Relaxed structures: C2/c Ta6S(001) on P63/mmc Ru(0001)

2 cells of Ta6S(001) on 12 of Ru(0001), with [010] along [11-20]; the film is strained by +2.7% and −1.0% in the plane and −0.6% along its normal. The learned potential PET-MAD placed the film on the substrate, for up to three pairs of terminations. DFT then relaxed up to 6 Å on each side of the interface, with the rest of the substrate held and the rest of the film rigid, and the same atoms of each slab alone.

The strained slab of C2/c Ta6S(001) alone (8 S and 48 Ta atoms), relaxed in r2SCAN+rVV10:
56
Lattice="-5.3983 0 0 0 -14.0253 0 0 0 25.6" pbc="T T F"
Ta -3.389 -8.994 6.643
Ta -0.69 -1.982 6.643
Ta -3.524 -11.534 7.443
Ta -0.825 -4.522 7.443
Ta -0.595 -9.649 7.515
Ta -3.294 -2.637 7.515
Ta -2.017 -7.191 8.161
Ta -4.703 -7.115 8.223
Ta -4.716 -0.178 8.161
Ta -2.004 -0.102 8.223
Ta -0.54 -11.657 9.179
Ta -3.239 -4.644 9.179
Ta -3.428 -9.576 9.378
Ta -0.729 -2.563 9.378
Ta -3.39 -12.601 10.128
Ta -0.691 -5.589 10.128
Ta -0.651 -8.689 10.28
Ta -3.35 -1.677 10.28
Ta -0.641 -13.983 10.885
Ta -3.341 -6.97 10.885
S -1.963 -10.781 10.973
S -4.662 -3.769 10.973
Ta -5.109 -10.892 12.104
S -1.097 -7.096 12.076
Ta -2.41 -3.879 12.104
S -3.796 -0.083 12.076
Ta -2.415 -9.181 12.741
Ta -5.115 -2.168 12.741
Ta -2.348 -12.294 12.857
Ta -5.048 -5.282 12.857
Ta -4.997 -8.256 13.76
Ta -2.298 -1.244 13.76
Ta -5.199 -13.2 13.877
Ta -2.5 -6.188 13.877
Ta -3.731 -10.75 14.713
Ta -1.027 -10.667 14.747
Ta -3.726 -3.654 14.747
Ta -1.032 -3.737 14.713
Ta -2.38 -13.214 15.741
Ta -2.492 -8.226 15.667
Ta -5.079 -6.201 15.741
Ta -5.191 -1.213 15.667
Ta -5.008 -9.175 16.656
Ta -2.309 -2.162 16.656
Ta -5.093 -12.196 16.757
Ta -2.394 -5.183 16.757
Ta -2.351 -10.788 17.28
Ta -5.05 -3.775 17.28
S -1.136 -7.546 17.666
S -3.835 -0.533 17.666
Ta -1.192 -13.942 18.123
Ta -3.891 -6.93 18.123
S -4.443 -10.423 18.702
S -1.744 -3.411 18.702
Ta -3.535 -12.616 18.927
Ta -0.836 -5.603 18.927
